Relaxed structures: Fd-3m Si(111) on P42/mmc PtS(101)

7 cells of Si(111) on 4 of PtS(101), with [1-21] along [010]; the film is strained by +4.8% and +4.5% in the plane and −1.8% along its normal. The learned potential PET-MAD placed the film on the substrate, for up to three pairs of terminations. DFT then relaxed up to 6 Å on each side of the interface, with the rest of the substrate held and the rest of the film rigid, and the same atoms of each slab alone.

The interface (H7Pt64S64Si112), relaxed in r2SCAN+rVV10:
247
Lattice="-6.9529 0 0 -3.4764 -14.0792 0 0 0 61.44" pbc="T T F"
S -6.953 -10.632 6.66
S -3.477 -10.632 6.66
S -6.953 -3.592 6.66
S -3.477 -3.592 6.66
Pt -8.692 -11.939 7.451
Pt -5.215 -11.939 7.451
Pt -6.95 -8.526 7.467
Pt -3.474 -8.526 7.467
Pt -5.215 -4.899 7.451
Pt -1.739 -4.899 7.451
Pt -6.95 -1.486 7.467
Pt -3.474 -1.486 7.467
S -6.952 -13.318 8.115
S -3.476 -13.318 8.115
S -6.952 -6.278 8.115
S -3.476 -6.278 8.115
S -6.951 -8.957 9.67
S -3.475 -8.957 9.67
S -6.951 -1.918 9.67
S -3.475 -1.918 9.67
Pt -6.953 -13.809 10.389
Pt -3.476 -13.809 10.389
Pt -8.689 -10.298 10.385
Pt -5.213 -10.298 10.385
Pt -6.953 -6.769 10.389
Pt -3.476 -6.769 10.389
Pt -5.213 -3.258 10.385
Pt -1.736 -3.258 10.385
S -6.951 -11.628 11.146
S -3.475 -11.628 11.146
S -6.951 -4.588 11.146
S -3.475 -4.588 11.146
S -6.953 -7.253 12.652
S -3.476 -7.253 12.652
S -6.953 -0.214 12.652
S -3.476 -0.214 12.652
Pt -6.953 -12.104 13.408
Pt -3.476 -12.104 13.408
Pt -8.691 -8.584 13.408
Pt -5.215 -8.584 13.408
Pt -6.953 -5.064 13.408
Pt -3.476 -5.064 13.408
Pt -5.215 -1.545 13.408
Pt -1.738 -1.545 13.408
S -6.953 -9.915 14.163
S -3.476 -9.915 14.163
S -6.953 -2.875 14.163
S -3.476 -2.875 14.163
S -6.953 -12.576 15.675
S -3.476 -12.576 15.675
S -6.953 -5.537 15.675
S -3.476 -5.537 15.675
Pt -8.691 -13.907 16.43
Pt -5.215 -13.907 16.43
Pt -6.953 -10.387 16.43
Pt -3.476 -10.387 16.43
Pt -5.215 -6.867 16.43
Pt -1.738 -6.867 16.43
Pt -6.953 -3.348 16.43
Pt -3.476 -3.348 16.43
S -6.953 -8.198 17.186
S -3.476 -8.198 17.186
S -6.953 -1.158 17.186
S -3.476 -1.158 17.186
S -6.953 -10.859 18.698
S -3.476 -10.859 18.698
S -6.953 -3.82 18.698
S -3.476 -3.82 18.698
Pt -8.691 -12.19 19.453
Pt -5.215 -12.19 19.453
Pt -6.953 -8.67 19.453
Pt -3.476 -8.67 19.453
Pt -5.215 -5.151 19.453
Pt -1.738 -5.151 19.453
Pt -6.953 -1.631 19.453
Pt -3.476 -1.631 19.453
S -6.953 -13.521 20.209
S -3.476 -13.521 20.209
S -6.953 -6.481 20.209
S -3.476 -6.481 20.209
S -6.953 -9.143 21.721
S -3.476 -9.143 21.721
S -6.953 -2.103 21.721
S -3.476 -2.103 21.721
Pt -6.953 -13.993 22.476
Pt -3.476 -13.993 22.476
Pt -8.691 -10.473 22.476
Pt -5.215 -10.473 22.476
Pt -6.953 -6.953 22.476
Pt -3.476 -6.953 22.476
Pt -5.215 -3.434 22.476
Pt -1.738 -3.434 22.476
S -6.953 -11.804 23.232
S -3.476 -11.804 23.232
S -6.953 -4.764 23.232
S -3.476 -4.764 23.232
S -6.967 -7.465 24.724
S -3.509 -7.429 24.748
S -6.929 -0.397 24.722
S -3.443 -0.384 24.741
Pt -1.714 -1.755 25.438
Pt -6.897 -12.27 25.511
Pt -3.446 -12.284 25.491
Pt -8.715 -8.77 25.497
Pt -5.233 -8.79 25.483
Pt -6.92 -5.28 25.475
Pt -3.571 -5.228 25.52
Pt -5.188 -1.722 25.486
S -6.925 -3.08 26.164
S -6.972 -10.099 26.26
S -3.49 -10.101 26.309
S -3.462 -3.047 26.274
S -3.317 -12.872 27.686
S -7.146 -5.787 27.711
S -6.787 -12.743 27.782
S -3.615 -5.718 27.794
Pt -1.919 -7.218 28.216
Pt -5.041 -0.141 28.298
Pt -7.129 -3.645 28.431
Pt -1.573 -0.099 28.387
Pt -5.431 -7.051 28.605
Pt -3.404 -10.886 28.688
Pt -6.815 -10.518 28.66
Pt -3.243 -3.605 28.676
S -6.797 -1.513 29.047
S -3.564 -8.56 29.186
S -7.198 -8.397 29.218
S -3.314 -1.355 29.188
Si -3.145 -12.001 30.85
Si -2.991 -4.214 30.923
Si -6.563 -10.473 31.004
Si -6.349 -6.421 30.973
Si -6.558 -2.125 31.181
Si -3.085 -0.405 31.242
Si -3.065 -8.299 31.32
Si -1.822 -6.253 31.62
Si -5.316 -4.26 31.644
Si -5.365 -12.396 31.73
Si -5.424 -0.05 31.75
Si -8.807 -10.286 31.882
Si -5.388 -8.441 31.907
Si -1.881 -2.338 31.938
Si -5.389 -12.357 34.116
Si -1.881 -6.269 34.052
Si -5.388 -4.279 34.068
Si -5.401 -0.191 34.13
Si -8.856 -10.306 34.213
Si -5.406 -8.322 34.227
Si -1.894 -2.284 34.254
Si -4.212 -6.283 34.843
Si -7.693 -12.313 34.894
Si -4.232 -10.34 34.886
Si -7.721 -8.279 34.892
Si -7.684 -4.298 34.883
Si -4.248 -2.251 34.855
Si -0.747 -0.249 34.895
Si -7.702 -12.322 37.237
Si -4.226 -10.311 37.237
Si -7.702 -8.3 37.237
Si -4.226 -6.289 37.237
Si -7.702 -4.277 37.237
Si -4.226 -2.266 37.237
Si -0.749 -0.255 37.237
Si -3.066 -12.324 37.962
Si -6.542 -10.313 37.962
Si -3.066 -8.301 37.962
Si -6.542 -6.29 37.962
Si -3.066 -4.279 37.962
Si -6.542 -2.267 37.962
Si -3.066 -0.256 37.962
Si -3.067 -12.322 40.316
Si -6.543 -10.311 40.316
Si -3.067 -8.3 40.316
Si -6.543 -6.289 40.316
Si -3.067 -4.277 40.316
Si -6.543 -2.266 40.316
Si -3.067 -0.255 40.316
Si -5.384 -12.324 41.041
Si -8.86 -10.313 41.041
Si -5.383 -8.301 41.041
Si -1.907 -6.29 41.041
Si -5.383 -4.279 41.041
Si -1.907 -2.267 41.041
Si -5.383 -0.256 41.041
Si -5.385 -12.322 43.395
Si -8.861 -10.311 43.395
Si -5.385 -8.3 43.395
Si -1.908 -6.289 43.395
Si -5.384 -4.277 43.395
Si -1.908 -2.266 43.395
Si -5.384 -0.255 43.395
Si -7.701 -12.324 44.119
Si -4.225 -10.313 44.119
Si -7.701 -8.301 44.119
Si -4.225 -6.29 44.119
Si -7.701 -4.279 44.119
Si -4.225 -2.267 44.119
Si -0.748 -0.256 44.119
Si -7.702 -12.322 46.474
Si -4.226 -10.311 46.474
Si -7.702 -8.3 46.474
Si -4.226 -6.289 46.474
Si -7.702 -4.277 46.474
Si -4.226 -2.266 46.474
Si -0.749 -0.255 46.474
Si -3.066 -12.324 47.198
Si -6.542 -10.313 47.198
Si -3.066 -8.301 47.198
Si -6.542 -6.29 47.198
Si -3.066 -4.279 47.198
Si -6.542 -2.267 47.198
Si -3.066 -0.256 47.198
Si -3.073 -12.326 49.551
Si -6.549 -10.314 49.551
Si -3.073 -8.303 49.551
Si -6.549 -6.292 49.551
Si -3.073 -4.281 49.551
Si -6.549 -2.269 49.551
Si -3.073 -0.258 49.551
Si -5.392 -12.326 50.276
Si -8.868 -10.315 50.276
Si -5.392 -8.303 50.276
Si -1.915 -6.292 50.276
Si -5.392 -4.281 50.276
Si -1.915 -2.269 50.276
Si -5.392 -0.258 50.276
Si -5.396 -12.322 52.631
Si -8.872 -10.31 52.631
Si -5.396 -8.299 52.631
Si -1.919 -6.288 52.631
Si -5.396 -4.277 52.631
Si -1.919 -2.265 52.631
Si -5.396 -0.254 52.631
Si -7.713 -12.321 53.324
Si -4.236 -10.31 53.324
Si -7.713 -8.299 53.324
Si -4.236 -6.287 53.324
Si -7.713 -4.276 53.324
Si -4.236 -2.265 53.324
Si -0.76 -0.254 53.324
H -7.717 -12.322 54.82
H -4.24 -10.31 54.82
H -7.717 -8.299 54.82
H -4.24 -6.288 54.82
H -7.717 -4.277 54.82
H -4.24 -2.265 54.82
H -0.764 -0.254 54.82

The strained slab of Fd-3m Si(111) alone (H7Si112), relaxed in r2SCAN+rVV10:
119
Lattice="-6.9529 0 0 -3.4764 -14.0792 0 0 0 38.4" pbc="T T F"
Si -3.083 -12.342 7.425
Si -6.559 -10.33 7.426
Si -3.084 -8.32 7.427
Si -6.56 -6.307 7.426
Si -3.083 -4.297 7.425
Si -6.559 -2.284 7.426
Si -3.081 -0.275 7.425
Si -5.402 -12.342 7.943
Si -8.877 -10.331 7.944
Si -5.402 -8.318 7.944
Si -1.925 -6.309 7.944
Si -5.401 -4.296 7.944
Si -1.925 -2.286 7.943
Si -5.4 -0.274 7.943
Si -5.402 -12.343 10.329
Si -8.879 -10.332 10.33
Si -5.402 -8.319 10.33
Si -1.925 -6.308 10.331
Si -5.402 -4.297 10.329
Si -1.925 -2.286 10.329
Si -5.403 -0.274 10.328
Si -7.722 -12.343 11.045
Si -4.246 -10.331 11.044
Si -7.722 -8.32 11.045
Si -4.244 -6.308 11.045
Si -7.721 -4.296 11.045
Si -4.245 -2.285 11.044
Si -0.768 -0.275 11.045
Si -7.722 -12.345 13.412
Si -4.245 -10.334 13.412
Si -7.722 -8.323 13.412
Si -4.245 -6.312 13.412
Si -7.722 -4.3 13.412
Si -4.245 -2.289 13.412
Si -0.769 -0.278 13.412
Si -3.086 -12.347 14.136
Si -6.562 -10.335 14.136
Si -3.086 -8.324 14.136
Si -6.562 -6.313 14.136
Si -3.086 -4.302 14.136
Si -6.562 -2.29 14.136
Si -3.086 -0.279 14.136
Si -3.087 -12.345 16.491
Si -6.563 -10.334 16.491
Si -3.087 -8.323 16.491
Si -6.563 -6.312 16.491
Si -3.087 -4.3 16.491
Si -6.563 -2.289 16.491
Si -3.087 -0.278 16.491
Si -5.403 -12.347 17.215
Si -8.88 -10.335 17.215
Si -5.403 -8.324 17.215
Si -1.927 -6.313 17.215
Si -5.403 -4.302 17.215
Si -1.927 -2.29 17.215
Si -5.403 -0.279 17.215
Si -5.404 -12.345 19.569
Si -8.881 -10.334 19.569
Si -5.404 -8.323 19.569
Si -1.928 -6.312 19.569
Si -5.404 -4.3 19.569
Si -1.928 -2.289 19.569
Si -5.404 -0.278 19.569
Si -7.721 -12.347 20.294
Si -4.244 -10.335 20.294
Si -7.721 -8.324 20.294
Si -4.244 -6.313 20.294
Si -7.721 -4.302 20.294
Si -4.244 -2.29 20.294
Si -0.768 -0.279 20.294
Si -7.722 -12.345 22.648
Si -4.245 -10.334 22.648
Si -7.722 -8.323 22.648
Si -4.245 -6.312 22.648
Si -7.722 -4.3 22.648
Si -4.245 -2.289 22.648
Si -0.769 -0.278 22.648
Si -3.086 -12.347 23.372
Si -6.562 -10.335 23.372
Si -3.086 -8.324 23.372
Si -6.562 -6.313 23.372
Si -3.086 -4.302 23.372
Si -6.562 -2.29 23.372
Si -3.086 -0.279 23.372
Si -3.093 -12.349 25.726
Si -6.569 -10.337 25.726
Si -3.093 -8.326 25.726
Si -6.569 -6.315 25.726
Si -3.093 -4.303 25.726
Si -6.569 -2.292 25.726
Si -3.093 -0.281 25.726
Si -5.412 -12.349 26.45
Si -8.888 -10.338 26.45
Si -5.412 -8.326 26.45
Si -1.935 -6.315 26.45
Si -5.412 -4.304 26.45
Si -1.935 -2.292 26.45
Si -5.412 -0.281 26.45
Si -5.415 -12.345 28.805
Si -8.892 -10.334 28.805
Si -5.415 -8.322 28.805
Si -1.939 -6.311 28.805
Si -5.415 -4.3 28.805
Si -1.939 -2.288 28.805
Si -5.416 -0.277 28.805
Si -7.732 -12.344 29.498
Si -4.256 -10.333 29.498
Si -7.733 -8.322 29.498
Si -4.256 -6.311 29.498
Si -7.732 -4.299 29.498
Si -4.256 -2.288 29.498
Si -0.78 -0.277 29.498
H -7.737 -12.345 30.994
H -4.26 -10.333 30.994
H -7.737 -8.322 30.994
H -4.26 -6.311 30.994
H -7.736 -4.3 30.994
H -4.26 -2.288 30.994
H -0.784 -0.277 30.994
